Relaxed surfaces of Zr2NbSi2 (P4/mbm)

Miller indices refer to the conventional cell with roughly a = 6.9 Å, c = 3.8 Å. A slab's termination, or an adsorbate's site, needn't be the most stable one. Unless it was free, the lattice is the bulk crystal's, which may come from another functional.

A (110) slab (8 Nb, 16 Si and 16 Zr atoms), relaxed in RPBE with the first 21 atoms held:
40
Lattice="7.5482 0 0 0 9.7975 0 0 0 24.7975" pbc="T T F"
Si 1.887 2.449 6.34
Zr 3.823 7.348 6.855
Zr 7.499 7.348 6.855
Nb 1.887 0.033 7.477
Nb 1.887 4.866 7.477
Nb 5.661 4.978 7.56
Nb 5.661 9.718 7.56
Zr 3.795 2.449 8.225
Zr 7.527 2.449 8.225
Si 1.887 7.348 8.658
Si 5.661 7.348 8.727
Si 1.887 1.225 9.925
Si 5.661 1.225 9.925
Si 1.887 3.674 9.925
Si 5.661 3.674 9.925
Zr 0 5.63 9.925
Zr 3.774 5.63 9.925
Zr 0 9.066 9.925
Zr 3.774 9.066 9.925
Si 1.887 7.348 11.149
Si 5.661 7.348 11.149
Zr 0.02 2.449 11.654
Zr 3.754 2.449 11.654
Nb 5.661 0.011 12.33
Nb 5.661 4.888 12.33
Nb 1.887 0.016 12.357
Nb 1.887 4.882 12.357
Zr 0.011 7.348 13.16
Zr 3.763 7.348 13.16
Si 5.661 2.449 13.582
Si 1.887 2.449 13.738
Zr 3.826 0.712 14.756
Zr 7.497 0.712 14.756
Zr 3.826 4.186 14.756
Zr 7.497 4.186 14.756
Si 1.887 6.121 14.832
Si 5.661 6.137 14.779
Si 1.887 8.575 14.832
Si 5.661 8.559 14.779
Si 5.661 2.449 15.965

A (110) slab (8 Nb, 16 Si and 16 Zr atoms), relaxed in RPBE with the first 21 atoms held:
40
Lattice="7.5482 0 0 0 9.7975 0 0 0 24.7975" pbc="T T F"
Si 5.661 2.449 6.32
Si 1.887 6.123 7.447
Si 1.887 8.573 7.447
Zr 3.822 0.714 7.529
Zr 7.5 0.714 7.529
Zr 3.822 4.185 7.529
Zr 7.5 4.185 7.529
Si 5.661 6.142 7.486
Si 5.661 8.555 7.486
Si 1.887 2.449 8.571
Si 5.661 2.449 8.704
Zr 0.009 7.348 9.128
Zr 3.765 7.348 9.128
Nb 1.887 0 9.924
Nb 5.661 0 9.924
Nb 1.887 4.899 9.924
Nb 5.661 4.899 9.924
Zr 0 2.449 10.655
Zr 3.774 2.449 10.655
Si 1.887 7.348 11.149
Si 5.661 7.348 11.149
Zr 3.778 5.635 12.348
Zr 7.544 5.635 12.348
Zr 3.778 9.061 12.348
Zr 7.544 9.061 12.348
Si 1.887 1.214 12.397
Si 5.661 1.214 12.379
Si 1.887 3.684 12.397
Si 5.661 3.684 12.379
Si 1.887 7.348 13.631
Si 5.661 7.348 13.564
Zr 3.799 2.449 14.077
Zr 7.523 2.449 14.077
Nb 5.661 4.982 14.734
Nb 5.661 9.714 14.734
Nb 1.887 0.03 14.825
Nb 1.887 4.869 14.825
Zr 3.821 7.348 15.433
Zr 7.501 7.348 15.433
Si 1.887 2.449 15.959

A (110) slab with H added as an adsorbate (1 H, 8 Nb, 16 Si and 16 Zr atoms), relaxed in RPBE with the first 21 atoms held:
41
Lattice="7.5482 0 0 0 9.7975 0 0 0 24.7975" pbc="T T F"
Si 5.661 2.449 6.32
Si 1.887 6.123 7.447
Si 1.887 8.573 7.447
Zr 3.822 0.714 7.529
Zr 7.5 0.714 7.529
Zr 3.822 4.185 7.529
Zr 7.5 4.185 7.529
Si 5.661 6.142 7.486
Si 5.661 8.555 7.486
Si 1.887 2.449 8.571
Si 5.661 2.449 8.704
Zr 0.009 7.348 9.128
Zr 3.765 7.348 9.128
Nb 1.887 0 9.924
Nb 5.661 0 9.924
Nb 1.887 4.899 9.924
Nb 5.661 4.899 9.924
Zr 0 2.449 10.655
Zr 3.774 2.449 10.655
Si 1.887 7.348 11.149
Si 5.661 7.348 11.149
Zr 3.777 9.06 12.349
Zr 7.545 9.06 12.349
Si 1.887 1.214 12.396
Si 5.661 1.221 12.377
Si 1.887 3.683 12.401
Si 5.661 3.681 12.371
Zr 3.775 5.633 12.358
Zr 7.547 5.634 12.358
Si 5.661 7.339 13.55
Si 1.887 7.34 13.639
Zr 3.796 2.448 14.071
Zr 7.526 2.448 14.071
Nb 5.661 4.973 14.722
Nb 1.887 0.031 14.815
Nb 1.887 4.85 14.838
Nb 5.661 9.692 14.779
Zr 3.846 7.446 15.45
Zr 7.476 7.446 15.45
Si 1.887 2.436 15.967
H 5.661 8.383 16.319

A (110) slab with H added as an adsorbate (1 H, 8 Nb, 16 Si and 16 Zr atoms), relaxed in RPBE with the first 21 atoms held:
41
Lattice="7.5482 0 0 0 9.7975 0 0 0 24.7975" pbc="T T F"
Si 5.661 2.449 6.32
Si 1.887 6.123 7.447
Si 1.887 8.573 7.447
Zr 3.822 0.714 7.529
Zr 7.5 0.714 7.529
Zr 3.822 4.185 7.529
Zr 7.5 4.185 7.529
Si 5.661 6.142 7.486
Si 5.661 8.555 7.486
Si 1.887 2.449 8.571
Si 5.661 2.449 8.704
Zr 0.009 7.348 9.128
Zr 3.765 7.348 9.128
Nb 1.887 0 9.924
Nb 5.661 0 9.924
Nb 1.887 4.899 9.924
Nb 5.661 4.899 9.924
Zr 0 2.449 10.655
Zr 3.774 2.449 10.655
Si 1.887 7.348 11.149
Si 5.661 7.348 11.149
Si 1.887 1.211 12.391
Si 5.661 1.208 12.36
Si 1.887 3.687 12.391
Si 5.661 3.691 12.36
Zr 3.775 5.635 12.354
Zr 7.547 5.635 12.354
Zr 3.775 9.061 12.354
Zr 7.547 9.061 12.354
Si 1.887 7.348 13.64
Si 5.661 7.348 13.564
Zr 3.808 2.449 14.081
Zr 7.513 2.449 14.082
Nb 5.661 4.972 14.741
Nb 5.661 9.725 14.741
Nb 1.887 0.029 14.833
Nb 1.887 4.87 14.833
H 5.659 2.449 15.199
Zr 3.833 7.348 15.434
Zr 7.489 7.348 15.434
Si 1.887 2.449 15.948

A (110) slab with H added as an adsorbate (1 H, 8 Nb, 16 Si and 16 Zr atoms), relaxed in RPBE with the first 21 atoms held:
41
Lattice="7.5482 0 0 0 9.7975 0 0 0 24.7975" pbc="T T F"
Si 5.661 2.449 6.32
Si 1.887 6.123 7.447
Si 1.887 8.573 7.447
Zr 3.822 0.714 7.529
Zr 7.5 0.714 7.529
Zr 3.822 4.185 7.529
Zr 7.5 4.185 7.529
Si 5.661 6.142 7.486
Si 5.661 8.555 7.486
Si 1.887 2.449 8.571
Si 5.661 2.449 8.704
Zr 0.009 7.348 9.128
Zr 3.765 7.348 9.128
Nb 1.887 0 9.924
Nb 5.661 0 9.924
Nb 1.887 4.899 9.924
Nb 5.661 4.899 9.924
Zr 0 2.449 10.655
Zr 3.774 2.449 10.655
Si 1.887 7.348 11.149
Si 5.661 7.348 11.149
Zr 7.542 5.632 12.33
Zr 3.779 9.058 12.328
Si 1.891 1.215 12.406
Si 5.659 1.211 12.388
Si 1.887 3.686 12.397
Si 5.656 3.684 12.377
Zr 3.776 5.636 12.356
Zr 0.002 9.06 12.35
Si 5.667 7.346 13.564
Si 1.881 7.353 13.633
Zr 7.514 2.446 14.063
Zr 3.795 2.478 14.08
Nb 5.807 4.982 14.738
Nb 1.983 0.037 14.85
Nb 1.745 4.872 14.835
Nb 5.578 9.702 14.761
Zr 3.817 7.238 15.419
Zr 7.496 7.43 15.445
H 3.79 9.346 15.696
Si 1.859 2.474 15.956
